Relaxed crystal structures

GdS2 (P21/c), relaxed in PBE:
{"group": "P2_1/c", "cell": {"a": 7.981, "b": 3.95, "c": 7.909, "beta": 89.82}, "sites": [["Gd", "4e", 0.2762, 0.2863, 0.3711], ["S", "4e", 0.6324, 0.2616, 0.3742], ["S", "4e", -0.0032, 0.3387, 0.1107]]}

Gd2S3 (Pnma), relaxed in PBE:
{"group": "Pnma", "cell": {"a": 10.758, "b": 3.929, "c": 10.573}, "sites": [["Gd", "4c", 0.9913, 0.25, 0.3138], ["Gd", "4c", 0.3091, 0.25, 0.5053], ["S", "4c", 0.0468, 0.25, 0.8726], ["S", "4c", 0.8799, 0.25, 0.5556], ["S", "4c", 0.2279, 0.25, 0.1964]]}

GdS2 (P4/nmm), relaxed in PBE:
{"group": "P4/nmm", "origin": 2, "cell": {"a": 3.892, "c": 8.045}, "sites": [["Gd", "2c", 0.25, 0.25, 0.2744], ["S", "2a", 0.75, 0.25, 0], ["S", "2c", 0.25, 0.25, 0.6329]]}

GdS2 (P21/c), relaxed in PBE:
{"group": "P2_1/c", "cell": {"a": 8.909, "b": 3.944, "c": 7.899, "beta": 116.22}, "sites": [["Gd", "4e", 0.2764, 0.2823, 0.51], ["S", "4e", 0.3678, 0.7427, 0.8093], ["S", "4e", -0.003, 0.3377, 0.1092]]}

Gd6S11 (P2), relaxed in PBE:
{"group": "P2", "cell": {"a": 3.925, "b": 8.026, "c": 11.809, "beta": 86.56}, "sites": [["Gd", "1c", 0.5, 0.265, 0], ["Gd", "2e", 0.5399, 0.3052, 0.33], ["Gd", "2e", 1.0034, 0.7522, 0.1625], ["Gd", "1b", 0, 0.724, 0.5], ["S", "1a", 0, 0.0129, 0], ["S", "2e", 0.4872, 1.0054, 0.208], ["S", "2e", 0.17, 0.0191, 0.3619], ["S", "1c", 0.5, 0.6473, 0], ["S", "2e", 0.5231, 0.6518, 0.3384], ["S", "2e", 0.0224, 0.3839, 0.1662], ["S", "1b", 0, 0.3743, 0.5]]}

Gd6S11 (C2), relaxed in PBE:
{"group": "C2", "cell": {"a": 17.251, "b": 5.383, "c": 9.995, "beta": 126.94}, "sites": [["Gd", "4c", 0.1646, 0.275, 0.2757], ["Gd", "4c", 0.3307, 0.7464, 0.2821], ["Gd", "4c", -0.0017, 0.7292, 0.2653], ["S", "4c", 0.2998, 0.2681, 0.6344], ["S", "4c", 0.4612, 0.7355, 0.6332], ["S", "4c", 0.1281, 0.7437, 0.6317], ["S", "2a", 0, 0.5508, 0], ["S", "4c", 0.1402, 0.0412, 0.0161], ["S", "4c", 0.1762, 0.4031, -0.0137]]}

Gd6S11 (Pm), relaxed in PBE:
{"group": "Pm", "cell": {"a": 3.903, "b": 11.712, "c": 7.971, "beta": 89.89}, "sites": [["Gd", "1a", 0.47, 0, 0.257], ["Gd", "2c", 0.5438, 0.3321, 0.2132], ["Gd", "2c", 1.0026, 0.1736, 0.6859], ["Gd", "1b", 0.029, 0.5, 0.6779], ["S", "1a", 0.8334, 0, -0.0403], ["S", "2c", 0.4857, 0.1509, 0.9547], ["S", "2c", 0.0786, 0.3468, -0.0497], ["S", "1a", 0.4877, 0, 0.5988], ["S", "2c", 0.5209, 0.3374, 0.5838], ["S", "2c", 1.003, 0.1676, 0.326], ["S", "1b", 0.0328, 0.5, 0.308]]}

Gd2S3 (P-4m2), relaxed in PBE:
{"group": "P-4m2", "cell": {"a": 3.872, "c": 7.726}, "sites": [["Gd", "2g", 0, 0.5, 0.2646], ["S", "2g", 0, 0.5, 0.6383], ["S", "1a", 0, 0, 0]]}

Gd3S5 (P1), relaxed in PBE:
{"group": "P1", "cell": {"a": 3.897, "b": 11.659, "c": 7.884, "alpha": 90.26, "beta": 90.19, "gamma": 88.93}, "sites": [["Gd", "1a", 0.5, 0, 0.262], ["Gd", "1a", 0.4614, 0.3347, 0.268], ["Gd", "1a", 0.543, 0.6638, 0.3075], ["Gd", "1a", -0.0088, 0.1633, 0.7361], ["Gd", "1a", 0.977, 0.4909, 0.752], ["Gd", "1a", 0.0223, 0.8372, 0.7315], ["S", "1a", 0.5039, -0.0004, 0.6365], ["S", "1a", 0.4825, 0.3267, 0.6423], ["S", "1a", 0.5237, 0.6721, 0.6572], ["S", "1a", -0.012, 0.1644, 0.3631], ["S", "1a", 0.0021, 0.4974, 0.3872], ["S", "1a", 0.013, 0.8354, 0.368], ["S", "1a", -0.0023, -0.0071, 0.0008], ["S", "1a", 0.9244, 0.3134, 0.0069], ["S", "1a", 0.4616, 0.5275, 1.009], ["S", "1a", 0.1633, 0.6852, 0.0232]]}

Gd2S3 (P42/nmc), relaxed in PBE:
{"group": "P4_2/nmc", "origin": 1, "cell": {"a": 3.875, "c": 15.424}, "sites": [["Gd", "4d", 0, 0.5, 0.1325], ["S", "4d", 0, 0.5, 0.3192], ["S", "2a", 0, 0, 0]]}
